Relaxed structures: P-3m1 MgBe2N2(10-11) on R-3c AlF3(10-14)

4 cells of MgBe2N2(10-11) on 2 of AlF3(10-14), with [01-1-1] along [20-2-1]; the film is strained by +3.5% and −3.4% in the plane and +0.3% along its normal. The learned potential PET-MAD placed the film on the substrate, for up to three pairs of terminations. DFT then relaxed up to 6 Å on each side of the interface, with the rest of the substrate held and the rest of the film rigid, and the same atoms of each slab alone.

The interface (32 Al, 56 Be, 96 F, 28 Mg and 56 N atoms), relaxed in r2SCAN+rVV10:
268
Lattice="0 6.9255 0 -9.5902 0 0 0 0 50.4" pbc="T T F"
F -7.95 1.26 7.323
F -3.155 1.26 7.323
F -6.472 4.708 7.302
F -1.677 4.708 7.302
Al -7.239 1.037 8.792
Al -2.444 1.037 8.792
Al -7.151 4.495 8.788
Al -2.356 4.495 8.788
F -6.693 2.756 8.892
F -1.898 2.756 8.892
F -7.683 6.22 8.89
F -2.888 6.22 8.89
F -5.718 0.62 9.651
F -0.922 0.62 9.651
F -8.667 4.078 9.651
F -3.872 4.078 9.651
F -8.187 1.332 10.26
F -3.392 1.332 10.26
F -6.195 4.795 10.251
F -1.4 4.795 10.251
Al -4.818 0.869 11.218
Al -0.022 0.869 11.218
F -5.299 2.608 11.239
F -0.504 2.608 11.239
Al -9.569 4.331 11.216
Al -4.774 4.331 11.216
F -9.09 6.071 11.238
F -4.295 6.071 11.238
F -6.269 0.449 12.183
F -1.473 0.449 12.183
F -8.12 3.911 12.185
F -3.325 3.911 12.185
F -8.658 1.129 12.735
F -3.863 1.129 12.735
F -5.729 4.591 12.733
F -0.934 4.591 12.733
Al -7.193 0.713 13.712
Al -2.398 0.713 13.712
F -6.708 2.445 13.712
F -1.913 2.445 13.712
Al -7.193 4.176 13.712
Al -2.398 4.176 13.712
F -7.677 5.907 13.712
F -2.882 5.907 13.712
F -5.752 0.306 14.707
F -0.957 0.306 14.707
F -8.634 3.769 14.707
F -3.839 3.769 14.707
F -8.149 0.977 15.211
F -3.354 0.977 15.211
F -6.236 4.44 15.211
F -1.441 4.44 15.211
Al -4.795 0.571 16.206
Al 0 0.571 16.206
F -5.28 2.302 16.206
F -0.484 2.302 16.206
Al -4.795 4.033 16.206
Al 0 4.033 16.206
F -9.106 5.765 16.206
F -4.311 5.765 16.206
F -6.236 0.164 17.201
F -1.441 0.164 17.201
F -8.149 3.627 17.201
F -3.354 3.627 17.201
F -8.634 0.835 17.706
F -3.839 0.835 17.706
F -5.752 4.298 17.706
F -0.957 4.298 17.706
Al -7.193 0.428 18.701
Al -2.398 0.428 18.701
F -6.708 2.159 18.701
F -1.913 2.159 18.701
Al -7.193 3.891 18.701
Al -2.398 3.891 18.701
F -7.677 5.622 18.701
F -2.882 5.622 18.701
F -5.752 0.021 19.696
F -0.957 0.021 19.696
F -8.634 3.484 19.696
F -3.839 3.484 19.696
F -8.149 0.692 20.2
F -3.354 0.692 20.2
F -6.236 4.155 20.2
F -1.441 4.155 20.2
Al -4.795 0.285 21.195
Al 0 0.285 21.195
F -5.28 2.017 21.195
F -0.484 2.017 21.195
Al -4.795 3.748 21.195
Al 0 3.748 21.195
F -9.106 5.479 21.195
F -4.311 5.479 21.195
F -3.365 3.323 22.182
F -8.093 3.387 22.197
F -6.287 6.839 22.18
F -1.453 6.798 22.164
F -8.678 0.547 22.729
F -3.831 0.556 22.667
F -5.687 4.002 22.75
F -0.98 4.027 22.661
Al -7.275 0.135 23.719
Al -2.38 0.137 23.678
F -1.916 1.881 23.673
Al -2.426 3.609 23.67
F -2.92 5.343 23.658
F -6.736 1.85 23.79
Al -7.077 3.604 23.767
F -7.623 5.314 23.775
F -5.737 6.673 24.544
F -8.625 3.259 24.567
F -0.936 6.614 24.643
F -3.803 3.208 24.766
F -3.457 0.447 25.093
F -1.382 3.979 25.072
F -8.26 0.297 25.301
F -6.126 3.714 25.398
F -0.711 1.755 26.005
Al -0.019 3.354 25.983
Al -4.887 6.879 26.035
F -4.158 5.302 26.285
Al -0.187 0.033 26.357
Al -4.439 3.48 26.494
F -9.384 5.011 26.593
F -4.879 1.634 26.65
F -1.891 6.671 26.809
F -8.309 2.686 26.914
F -2.74 3.162 26.925
F -6.343 6.545 26.897
N -9.406 0.257 28.273
Be -8.645 1.836 28.34
N -4.804 3.724 28.401
Be -1.735 6.851 28.357
Be -6.459 3.437 28.527
Be -3.918 5.182 28.576
Mg -7.126 6.739 28.709
Mg -2.251 3.238 28.818
Mg -9.499 5.053 28.919
Mg -4.758 1.572 28.972
N -7.034 1.946 28.984
N -2.285 5.363 28.991
N -2.475 1.182 29.228
N -0.096 2.941 29.185
N -7.312 4.675 29.233
N -4.839 6.397 29.224
Be -0.804 1.445 29.589
Be -5.666 4.96 29.654
Be -8.033 3.185 29.779
Be -3.197 6.66 29.787
Be -6.815 1.665 30.631
Be -2.014 5.128 30.637
Be -4.35 3.388 30.905
Be -9.13 6.85 30.913
N -7.496 0.196 31.227
N -5.086 1.936 31.194
N -2.705 3.653 31.221
N -0.288 5.398 31.184
Mg -2.78 1.553 31.297
Mg -0.436 3.287 31.29
Mg -7.603 5.022 31.305
Mg -5.227 6.76 31.305
N -0.519 1.161 31.419
N -5.333 4.631 31.426
N -7.762 2.932 31.497
N -2.95 6.393 31.509
Be -8.422 1.467 32.026
Be -6.092 3.15 32.001
Be -3.625 4.932 32.027
Be -1.288 6.611 32.001
Be -4.856 1.682 32.943
Be -2.458 3.413 32.943
Be -0.06 5.145 32.943
Be -7.253 6.876 32.943
N -5.549 0.19 33.485
N -3.151 1.921 33.485
N -0.753 3.652 33.485
N -7.946 5.384 33.485
Mg -0.887 1.557 33.614
Mg -8.08 3.289 33.614
Mg -5.683 5.02 33.614
Mg -3.285 6.751 33.614
N -8.217 1.194 33.742
N -5.819 2.925 33.742
N -3.421 4.656 33.742
N -1.024 6.388 33.742
Be -6.513 1.431 34.284
Be -4.115 3.163 34.284
Be -1.718 4.894 34.284
Be -8.911 6.625 34.284
Be -2.93 1.673 35.221
Be -0.532 3.404 35.221
Be -7.725 5.136 35.221
Be -5.327 6.867 35.221
N -3.623 0.18 35.763
N -1.225 1.912 35.763
N -8.418 3.643 35.763
N -6.02 5.375 35.763
Mg -8.552 1.548 35.892
Mg -6.154 3.279 35.892
Mg -3.757 5.011 35.892
Mg -1.359 6.742 35.892
N -6.291 1.184 36.02
N -3.893 2.916 36.02
N -1.496 4.647 36.02
N -8.688 6.378 36.02
Be -4.587 1.422 36.562
Be -2.19 3.153 36.562
Be -9.382 4.885 36.562
Be -6.985 6.616 36.562
Be -1.004 1.664 37.499
Be -8.197 3.395 37.499
Be -5.799 5.126 37.499
Be -3.401 6.858 37.499
N -1.697 0.171 38.041
N -8.89 1.902 38.041
N -6.492 3.634 38.041
N -4.095 5.365 38.041
Mg -6.626 1.539 38.17
Mg -4.229 3.27 38.17
Mg -1.831 5.001 38.17
Mg -9.024 6.733 38.17
N -4.365 1.175 38.298
N -1.967 2.906 38.298
N -9.16 4.638 38.298
N -6.763 6.369 38.298
Be -2.662 1.413 38.84
Be -0.264 3.144 38.84
Be -7.457 4.875 38.84
Be -5.059 6.607 38.84
Be -8.66 1.663 39.763
Be -6.262 3.394 39.763
Be -3.865 5.125 39.763
Be -1.467 6.857 39.763
N -9.36 0.172 40.284
N -6.962 1.903 40.284
N -4.565 3.635 40.284
N -2.167 5.366 40.284
Mg -4.694 1.53 40.433
Mg -2.297 3.261 40.433
Mg -9.489 4.992 40.433
Mg -7.092 6.724 40.433
N -2.426 1.165 40.567
N -0.029 2.897 40.567
N -7.222 4.628 40.567
N -4.824 6.359 40.567
Be -0.724 1.414 41.103
Be -7.917 3.146 41.103
Be -5.519 4.877 41.103
Be -3.122 6.608 41.103
Be -6.704 1.625 42.006
Be -4.306 3.357 42.006
Be -1.909 5.088 42.006
Be -9.101 6.819 42.006
N -7.457 0.18 42.544
N -5.059 1.912 42.544
N -2.662 3.643 42.544
N -0.264 5.375 42.544
Mg -2.8 1.571 42.778
Mg -0.403 3.303 42.778
Mg -7.596 5.034 42.778
Mg -5.198 6.765 42.778
N -0.476 1.172 42.859
N -7.668 2.904 42.859
N -5.271 4.635 42.859
N -2.873 6.366 42.859
Be -8.396 1.425 43.152
Be -5.998 3.156 43.152
Be -3.601 4.887 43.152
Be -1.203 6.619 43.152

The strained slab of P-3m1 MgBe2N2(10-11) alone (56 Be, 28 Mg and 56 N atoms), relaxed in r2SCAN+rVV10:
140
Lattice="0 6.9255 0 -9.5902 0 0 0 0 28" pbc="T T F"
Be -8.723 1.681 6.727
Be -6.325 3.412 6.727
Be -3.928 5.144 6.727
Be -1.53 6.875 6.727
N -9.447 0.201 7.01
N -7.049 1.932 7.01
N -4.652 3.663 7.01
N -2.254 5.395 7.01
Mg -4.718 1.534 7.102
Mg -2.321 3.265 7.102
Mg -9.514 4.996 7.102
Mg -7.116 6.728 7.102
N -2.471 1.194 7.326
N -0.073 2.925 7.326
N -7.266 4.657 7.326
N -4.869 6.388 7.326
Be -0.824 1.478 7.869
Be -8.016 3.209 7.869
Be -5.619 4.941 7.869
Be -3.221 6.672 7.869
Be -6.795 1.687 8.781
Be -4.398 3.418 8.781
Be -2 5.15 8.781
Be -9.193 6.881 8.781
N -7.492 0.203 9.31
N -5.094 1.934 9.31
N -2.697 3.666 9.31
N -0.299 5.397 9.31
Mg -2.829 1.573 9.453
Mg -0.431 3.304 9.453
Mg -7.624 5.036 9.452
Mg -5.227 6.767 9.452
N -0.56 1.198 9.585
N -7.752 2.93 9.585
N -5.355 4.661 9.585
N -2.957 6.393 9.585
Be -8.453 1.439 10.119
Be -6.055 3.171 10.119
Be -3.658 4.902 10.119
Be -1.26 6.633 10.119
Be -4.862 1.689 11.051
Be -2.464 3.42 11.051
Be -0.066 5.152 11.051
Be -7.259 6.883 11.051
N -5.555 0.196 11.593
N -3.157 1.928 11.593
N -0.759 3.659 11.593
N -7.952 5.391 11.593
Mg -0.893 1.564 11.722
Mg -8.086 3.295 11.722
Mg -5.689 5.027 11.722
Mg -3.291 6.758 11.722
N -8.223 1.2 11.85
N -5.825 2.932 11.85
N -3.428 4.663 11.85
N -1.03 6.394 11.85
Be -6.519 1.438 12.392
Be -4.122 3.17 12.392
Be -1.724 4.901 12.392
Be -8.917 6.632 12.392
Be -2.936 1.679 13.329
Be -0.538 3.411 13.329
Be -7.731 5.142 13.329
Be -5.333 6.874 13.329
N -3.629 0.187 13.871
N -1.231 1.919 13.871
N -8.424 3.65 13.871
N -6.026 5.381 13.871
Mg -8.558 1.555 14
Mg -6.16 3.286 14
Mg -3.763 5.017 14
Mg -1.365 6.749 14
N -6.297 1.191 14.128
N -3.899 2.922 14.128
N -1.502 4.654 14.128
N -8.694 6.385 14.128
Be -4.593 1.429 14.67
Be -2.196 3.16 14.67
Be -9.388 4.891 14.67
Be -6.991 6.623 14.67
Be -1.01 1.67 15.607
Be -8.203 3.401 15.607
Be -5.805 5.133 15.607
Be -3.408 6.864 15.607
N -1.703 0.178 16.149
N -8.896 1.909 16.149
N -6.498 3.641 16.149
N -4.101 5.372 16.149
Mg -6.632 1.545 16.278
Mg -4.235 3.277 16.278
Mg -1.837 5.008 16.278
Mg -9.03 6.739 16.278
N -4.371 1.181 16.406
N -1.973 2.913 16.406
N -9.166 4.644 16.406
N -6.769 6.376 16.406
Be -2.667 1.419 16.948
Be -0.27 3.151 16.948
Be -7.463 4.882 16.948
Be -5.065 6.614 16.948
Be -8.666 1.669 17.872
Be -6.268 3.401 17.872
Be -3.871 5.132 17.872
Be -1.473 6.864 17.872
N -9.366 0.179 18.392
N -6.968 1.91 18.392
N -4.571 3.642 18.392
N -2.173 5.373 18.392
Mg -4.7 1.536 18.541
Mg -2.303 3.268 18.541
Mg -9.495 4.999 18.541
Mg -7.098 6.73 18.541
N -2.433 1.172 18.675
N -0.035 2.903 18.675
N -7.228 4.635 18.675
N -4.83 6.366 18.675
Be -0.73 1.421 19.211
Be -7.923 3.152 19.211
Be -5.525 4.884 19.211
Be -3.128 6.615 19.211
Be -6.71 1.632 20.114
Be -4.312 3.363 20.114
Be -1.915 5.095 20.114
Be -9.107 6.826 20.114
N -7.463 0.187 20.652
N -5.065 1.919 20.652
N -2.668 3.65 20.652
N -0.27 5.381 20.652
Mg -2.807 1.578 20.885
Mg -0.409 3.309 20.885
Mg -7.602 5.041 20.885
Mg -5.204 6.772 20.885
N -0.482 1.179 20.967
N -7.675 2.91 20.967
N -5.277 4.642 20.967
N -2.879 6.373 20.967
Be -8.402 1.431 21.26
Be -6.004 3.163 21.26
Be -3.607 4.894 21.26
Be -1.209 6.625 21.26

The interface (32 Al, 56 Be, 96 F, 28 Mg and 56 N atoms), relaxed in r2SCAN+rVV10:
268
Lattice="0 6.9255 0 -9.5902 0 0 0 0 50.4" pbc="T T F"
F -6.757 4.646 6.743
F -1.962 4.646 6.743
F -7.797 1.227 6.807
F -3.002 1.227 6.807
Al -7.208 1.037 8.329
Al -2.413 1.037 8.329
Al -7.195 4.486 8.315
Al -2.4 4.486 8.315
F -6.684 2.761 8.447
F -1.889 2.761 8.447
F -7.676 6.227 8.45
F -2.881 6.227 8.45
F -5.688 0.613 9.179
F -0.893 0.613 9.179
F -8.696 4.066 9.178
F -3.901 4.066 9.178
F -8.18 1.341 9.787
F -3.385 1.341 9.787
F -6.202 4.793 9.762
F -1.407 4.793 9.762
Al -4.807 0.867 10.749
Al -0.012 0.867 10.749
Al -9.583 4.33 10.742
Al -4.788 4.33 10.742
F -5.296 2.601 10.779
F -0.501 2.601 10.779
F -9.085 6.068 10.765
F -4.29 6.068 10.765
F -6.263 0.432 11.712
F -1.468 0.432 11.712
F -8.129 3.917 11.72
F -3.334 3.917 11.72
F -8.654 1.127 12.262
F -3.858 1.127 12.262
F -5.746 4.591 12.251
F -0.951 4.591 12.251
Al -7.193 0.713 13.24
Al -2.398 0.713 13.24
F -6.708 2.445 13.24
F -1.913 2.445 13.24
Al -7.193 4.176 13.24
Al -2.398 4.176 13.24
F -7.677 5.907 13.24
F -2.882 5.907 13.24
F -5.752 0.306 14.235
F -0.957 0.306 14.235
F -8.634 3.769 14.235
F -3.839 3.769 14.235
F -8.149 0.977 14.739
F -3.354 0.977 14.739
F -6.236 4.44 14.739
F -1.441 4.44 14.739
Al -4.795 0.571 15.734
Al 0 0.571 15.734
F -5.28 2.302 15.734
F -0.484 2.302 15.734
Al -4.795 4.033 15.734
Al 0 4.033 15.734
F -9.106 5.765 15.734
F -4.311 5.765 15.734
F -6.236 0.164 16.729
F -1.441 0.164 16.729
F -8.149 3.627 16.729
F -3.354 3.627 16.729
F -8.634 0.835 17.233
F -3.839 0.835 17.233
F -5.752 4.298 17.233
F -0.957 4.298 17.233
Al -7.193 0.428 18.229
Al -2.398 0.428 18.229
F -6.708 2.159 18.229
F -1.913 2.159 18.229
Al -7.193 3.891 18.229
Al -2.398 3.891 18.229
F -7.677 5.622 18.229
F -2.882 5.622 18.229
F -5.752 0.021 19.224
F -0.957 0.021 19.224
F -8.634 3.484 19.224
F -3.839 3.484 19.224
F -8.149 0.692 19.728
F -3.354 0.692 19.728
F -6.236 4.155 19.728
F -1.441 4.155 19.728
Al -4.795 0.285 20.723
Al 0 0.285 20.723
F -5.28 2.017 20.723
F -0.484 2.017 20.723
Al -4.795 3.748 20.723
Al 0 3.748 20.723
F -9.106 5.479 20.723
F -4.311 5.479 20.723
F -8.108 3.328 21.634
F -6.243 6.789 21.714
F -1.447 6.785 21.712
F -3.372 3.335 21.767
F -8.661 0.548 22.247
F -3.846 0.535 22.235
F -5.745 4.013 22.235
F -0.956 4.004 22.239
Al -7.207 0.124 23.218
Al -2.392 0.12 23.208
F -6.711 1.851 23.177
F -1.91 1.853 23.212
Al -7.219 3.585 23.161
F -7.719 5.323 23.169
F -2.891 5.312 23.243
Al -2.384 3.586 23.276
F -8.707 3.12 24.014
F -5.803 6.583 24.229
F -0.988 6.587 24.235
F -3.799 3.17 24.332
F -3.302 0.394 24.724
F -6.37 3.859 24.716
F -8.11 0.372 24.785
F -1.439 3.818 24.807
F -5.416 1.674 25.488
Al -4.745 0.015 25.642
F -0.538 1.677 25.615
Al -9.454 3.35 25.609
F -9.109 5.118 25.606
Al -4.96 3.415 25.671
F -4.497 5.168 25.668
Al -9.581 6.876 25.678
F -8.183 2.927 26.588
F -4.321 0.223 27.223
F -4.672 3.244 27.282
F -0.428 6.702 27.259
Be -4.252 0.012 29.028
Be -9.019 3.436 29.146
Be -1.845 1.71 29.164
Be -6.619 5.169 29.166
N -2.566 0.24 29.439
N -0.169 1.97 29.41
Mg -4.998 3.287 29.415
N -7.356 3.701 29.431
N -4.958 5.433 29.427
Mg -0.244 6.755 29.41
Mg -7.405 1.576 29.535
Mg -2.663 5.049 29.556
N -5.192 1.239 29.748
N -2.776 2.962 29.735
N -0.384 4.684 29.715
N -7.571 6.426 29.709
Be -3.548 1.494 30.278
Be -1.135 3.247 30.267
Be -8.329 4.98 30.262
Be -5.897 6.714 30.271
Be -9.508 1.714 31.185
Be -7.093 3.461 31.187
Be -4.721 5.176 31.184
Be -2.306 6.923 31.184
N -0.61 0.24 31.719
N -7.805 1.972 31.715
N -5.408 3.705 31.727
N -3.007 5.432 31.719
Mg -5.539 1.615 31.855
Mg -3.153 3.337 31.858
Mg -0.744 5.077 31.856
Mg -7.941 6.805 31.854
N -3.271 1.236 31.999
N -0.87 2.967 31.989
N -8.069 4.705 31.987
N -5.669 6.43 31.995
Be -1.575 1.475 32.525
Be -8.766 3.208 32.517
Be -6.365 4.941 32.527
Be -3.971 6.669 32.522
Be -7.573 1.727 33.459
Be -5.176 3.458 33.459
Be -2.778 5.189 33.459
Be -0.381 6.921 33.459
N -8.266 0.234 34.001
N -5.869 1.966 34.001
N -3.471 3.697 34.001
N -1.074 5.428 34.001
Mg -3.605 1.602 34.13
Mg -1.208 3.333 34.13
Mg -8.4 5.064 34.13
Mg -6.003 6.796 34.13
N -1.344 1.238 34.258
N -8.537 2.969 34.258
N -6.139 4.701 34.258
N -3.742 6.432 34.258
Be -9.231 1.476 34.799
Be -6.833 3.207 34.799
Be -4.436 4.939 34.799
Be -2.038 6.67 34.799
Be -5.647 1.717 35.737
Be -3.25 3.449 35.737
Be -0.852 5.18 35.737
Be -8.045 6.911 35.737
N -6.34 0.225 36.279
N -3.943 1.956 36.279
N -1.545 3.688 36.279
N -8.738 5.419 36.279
Mg -1.679 1.592 36.408
Mg -8.872 3.324 36.408
Mg -6.475 5.055 36.408
Mg -4.077 6.787 36.408
N -9.009 1.229 36.536
N -6.611 2.96 36.536
N -4.213 4.691 36.536
N -1.816 6.423 36.536
Be -7.305 1.467 37.078
Be -4.907 3.198 37.078
Be -2.51 4.929 37.078
Be -0.112 6.661 37.078
Be -3.722 1.708 38.015
Be -1.324 3.439 38.015
Be -8.517 5.171 38.015
Be -6.119 6.902 38.015
N -4.415 0.216 38.557
N -2.017 1.947 38.557
N -9.21 3.678 38.557
N -6.812 5.41 38.557
Mg -9.344 1.583 38.686
Mg -6.946 3.314 38.686
Mg -4.549 5.046 38.686
Mg -2.151 6.777 38.686
N -7.083 1.219 38.814
N -4.685 2.951 38.814
N -2.288 4.682 38.814
N -9.48 6.413 38.814
Be -5.379 1.457 39.356
Be -2.982 3.189 39.356
Be -0.584 4.92 39.356
Be -7.777 6.651 39.356
Be -1.787 1.707 40.279
Be -8.98 3.438 40.279
Be -6.582 5.17 40.279
Be -4.185 6.901 40.279
N -2.487 0.217 40.8
N -0.09 1.948 40.8
N -7.282 3.679 40.8
N -4.885 5.411 40.8
Mg -7.412 1.574 40.949
Mg -5.014 3.305 40.949
Mg -2.617 5.037 40.949
Mg -0.219 6.768 40.949
N -5.144 1.21 41.083
N -2.747 2.941 41.083
N -0.349 4.672 41.083
N -7.542 6.404 41.083
Be -3.442 1.459 41.619
Be -1.044 3.19 41.619
Be -8.237 4.921 41.619
Be -5.84 6.653 41.619
Be -9.421 1.67 42.521
Be -7.024 3.401 42.521
Be -4.626 5.133 42.521
Be -2.229 6.864 42.521
N -0.585 0.225 43.059
N -7.777 1.956 43.059
N -5.38 3.688 43.059
N -2.982 5.419 43.059
Mg -5.518 1.616 43.293
Mg -3.121 3.347 43.293
Mg -0.723 5.078 43.293
Mg -7.916 6.81 43.293
N -3.194 1.217 43.374
N -0.796 2.948 43.374
N -7.989 4.679 43.374
N -5.591 6.411 43.374
Be -1.523 1.469 43.668
Be -8.716 3.2 43.668
Be -6.318 4.932 43.668
Be -3.921 6.663 43.668

The interface (32 Al, 56 Be, 96 F, 28 Mg and 56 N atoms), relaxed in r2SCAN+rVV10:
268
Lattice="0 6.9255 0 -9.5902 0 0 0 0 50.4" pbc="T T F"
F -7.52 1.108 6.788
F -2.725 1.108 6.788
F -6.388 4.782 7.025
F -1.593 4.782 7.025
Al -7.21 1 8.399
Al -2.415 1 8.399
F -6.757 2.754 8.519
F -1.961 2.754 8.519
Al -7.179 4.502 8.456
Al -2.384 4.502 8.456
F -7.77 6.205 8.539
F -2.975 6.205 8.539
F -5.715 0.606 9.294
F -0.92 0.606 9.294
F -8.711 4.073 9.293
F -3.915 4.073 9.293
F -8.21 1.327 9.846
F -3.415 1.327 9.846
F -6.23 4.785 9.925
F -1.435 4.785 9.925
Al -4.813 0.862 10.858
Al -0.018 0.862 10.858
F -5.307 2.594 10.877
F -0.512 2.594 10.877
Al -9.578 4.321 10.869
Al -4.783 4.321 10.869
F -9.1 6.06 10.891
F -4.305 6.06 10.891
F -6.276 0.455 11.826
F -1.481 0.455 11.826
F -8.109 3.909 11.827
F -3.314 3.909 11.827
F -8.633 1.135 12.356
F -3.838 1.135 12.356
F -5.738 4.587 12.382
F -0.943 4.587 12.382
Al -7.193 0.713 13.362
Al -2.398 0.713 13.362
F -6.708 2.445 13.362
F -1.913 2.445 13.362
Al -7.193 4.176 13.362
Al -2.398 4.176 13.362
F -7.677 5.907 13.362
F -2.882 5.907 13.362
F -5.752 0.306 14.357
F -0.957 0.306 14.357
F -8.634 3.769 14.357
F -3.839 3.769 14.357
F -8.149 0.977 14.861
F -3.354 0.977 14.861
F -6.236 4.44 14.861
F -1.441 4.44 14.861
Al -4.795 0.571 15.856
Al 0 0.571 15.856
F -5.28 2.302 15.856
F -0.484 2.302 15.856
Al -4.795 4.033 15.856
Al 0 4.033 15.856
F -9.106 5.765 15.856
F -4.311 5.765 15.856
F -6.236 0.164 16.852
F -1.441 0.164 16.852
F -8.149 3.627 16.852
F -3.354 3.627 16.852
F -8.634 0.835 17.356
F -3.839 0.835 17.356
F -5.752 4.298 17.356
F -0.957 4.298 17.356
Al -7.193 0.428 18.351
Al -2.398 0.428 18.351
F -6.708 2.159 18.351
F -1.913 2.159 18.351
Al -7.193 3.891 18.351
Al -2.398 3.891 18.351
F -7.677 5.622 18.351
F -2.882 5.622 18.351
F -5.752 0.021 19.346
F -0.957 0.021 19.346
F -8.634 3.484 19.346
F -3.839 3.484 19.346
F -8.149 0.692 19.85
F -3.354 0.692 19.85
F -6.236 4.155 19.85
F -1.441 4.155 19.85
Al -4.795 0.285 20.845
Al 0 0.285 20.845
F -5.28 2.017 20.845
F -0.484 2.017 20.845
Al -4.795 3.748 20.845
Al 0 3.748 20.845
F -9.106 5.479 20.845
F -4.311 5.479 20.845
F -3.329 3.34 21.77
F -8.147 3.413 21.892
F -6.218 6.772 21.858
F -1.421 6.782 21.855
F -8.61 0.512 22.334
F -3.839 0.558 22.318
F -5.732 4.029 22.386
F -0.987 3.999 22.367
Al -7.149 0.17 23.33
Al -2.416 0.152 23.31
F -6.72 1.897 23.288
F -1.868 1.853 23.313
Al -7.134 3.607 23.406
Al -2.507 3.567 23.357
F -2.891 5.353 23.357
F -7.559 5.346 23.512
F -3.906 3.162 24.238
F -8.678 3.252 24.334
F -1.033 6.667 24.431
F -5.752 6.887 24.428
F -8.211 0.462 24.744
F -3.4 0.468 24.761
F -1.531 3.808 24.902
F -6.345 3.632 25.088
Al -9.55 0.076 25.783
Al -0.066 3.435 25.765
Al -4.684 0.117 25.898
F -0.659 1.722 25.939
F -0.019 5.229 26.118
F -5.388 5.485 26.322
F -5.417 1.618 26.428
Al -5.419 3.627 26.655
F -8.445 3.195 26.93
F -3.691 3.58 26.855
F -8.539 0.275 27.125
F -3.451 6.841 27.074
N -5.791 3.682 28.458
Be -3.83 3.502 28.56
Be -8.754 0.048 28.727
Be -6.461 5.216 28.783
Be -1.636 1.747 28.888
Mg -8.088 3.285 28.95
Mg -3.217 6.796 29.043
N -0.9 0.273 29.132
Mg -5.653 1.625 29.205
N -3.293 2.017 29.173
N -8.093 5.445 29.181
Mg -0.797 5.09 29.28
N -0.693 3.002 29.431
N -5.496 6.415 29.449
N -7.849 1.275 29.509
N -3.085 4.73 29.459
Be -9.496 1.526 29.978
Be -2.369 3.283 30.007
Be -4.647 5.055 29.981
Be -7.146 6.725 30.009
Be -1.17 0.038 30.893
Be -3.535 1.741 30.869
Be -8.332 5.193 30.88
Be -6.013 3.455 31.189
N -5.261 2.013 31.42
N -0.463 5.461 31.441
N -2.867 0.272 31.452
N -7.633 3.734 31.475
Mg -7.563 1.627 31.563
Mg -0.323 3.365 31.565
Mg -2.69 5.119 31.569
Mg -5.121 6.841 31.559
N -0.206 1.267 31.713
N -2.59 3.005 31.728
N -5.012 4.7 31.664
N -7.395 6.463 31.736
Be -4.238 3.225 32.239
Be -9.095 6.692 32.241
Be -1.901 1.505 32.251
Be -6.734 5.013 32.272
Be -3.091 0.026 33.185
Be -5.489 1.758 33.185
Be -7.886 3.489 33.185
Be -0.693 5.22 33.185
N -4.795 0.265 33.727
N -7.193 1.996 33.727
N 0 3.728 33.727
N -2.398 5.459 33.727
Mg -9.456 1.633 33.856
Mg -2.264 3.364 33.856
Mg -4.661 5.095 33.856
Mg -7.059 6.827 33.856
N -2.127 1.269 33.984
N -4.525 3 33.984
N -6.923 4.732 33.984
N -9.32 6.463 33.984
Be -3.831 1.507 34.526
Be -6.229 3.238 34.526
Be -8.626 4.97 34.526
Be -1.433 6.701 34.526
Be -5.017 0.017 35.463
Be -7.414 1.748 35.463
Be -0.222 3.48 35.463
Be -2.619 5.211 35.463
N -6.721 0.256 36.005
N -9.119 1.987 36.005
N -1.926 3.719 36.005
N -4.324 5.45 36.005
Mg -1.792 1.623 36.134
Mg -4.19 3.355 36.134
Mg -6.587 5.086 36.134
Mg -8.985 6.817 36.134
N -4.053 1.26 36.262
N -6.451 2.991 36.262
N -8.848 4.722 36.262
N -1.656 6.454 36.262
Be -5.757 1.497 36.804
Be -8.154 3.229 36.804
Be -0.962 4.96 36.804
Be -3.359 6.692 36.804
Be -6.942 0.008 37.741
Be -9.34 1.739 37.741
Be -2.147 3.47 37.741
Be -4.545 5.202 37.741
N -8.647 0.246 38.283
N -1.454 1.978 38.283
N -3.852 3.709 38.283
N -6.25 5.441 38.283
Mg -3.718 1.614 38.412
Mg -6.115 3.345 38.412
Mg -8.513 5.077 38.412
Mg -1.32 6.808 38.412
N -5.979 1.25 38.54
N -8.377 2.982 38.54
N -1.184 4.713 38.54
N -3.581 6.444 38.54
Be -7.683 1.488 39.082
Be -0.49 3.22 39.082
Be -2.887 4.951 39.082
Be -5.285 6.682 39.082
Be -8.877 0.007 40.005
Be -1.684 1.738 40.005
Be -4.082 3.469 40.005
Be -6.479 5.201 40.005
N -0.984 0.248 40.526
N -3.382 1.979 40.526
N -5.779 3.71 40.526
N -8.177 5.442 40.526
Mg -5.65 1.605 40.675
Mg -8.047 3.336 40.675
Mg -0.855 5.068 40.675
Mg -3.252 6.799 40.675
N -7.918 1.24 40.809
N -0.725 2.972 40.809
N -3.122 4.703 40.809
N -5.52 6.435 40.809
Be -0.03 1.49 41.345
Be -2.427 3.221 41.345
Be -4.825 4.952 41.345
Be -7.222 6.684 41.345
Be -3.64 1.701 42.248
Be -6.038 3.432 42.248
Be -8.435 5.163 42.248
Be -1.243 6.895 42.248
N -2.887 0.256 42.785
N -5.285 1.987 42.785
N -7.682 3.719 42.785
N -0.49 5.45 42.785
Mg -7.544 1.647 43.019
Mg -0.351 3.378 43.019
Mg -2.748 5.109 43.019
Mg -5.146 6.841 43.019
N -0.278 1.248 43.1
N -2.675 2.979 43.1
N -5.073 4.71 43.1
N -7.471 6.442 43.1
Be -1.948 1.5 43.394
Be -4.346 3.231 43.394
Be -6.744 4.963 43.394
Be -9.141 6.694 43.394
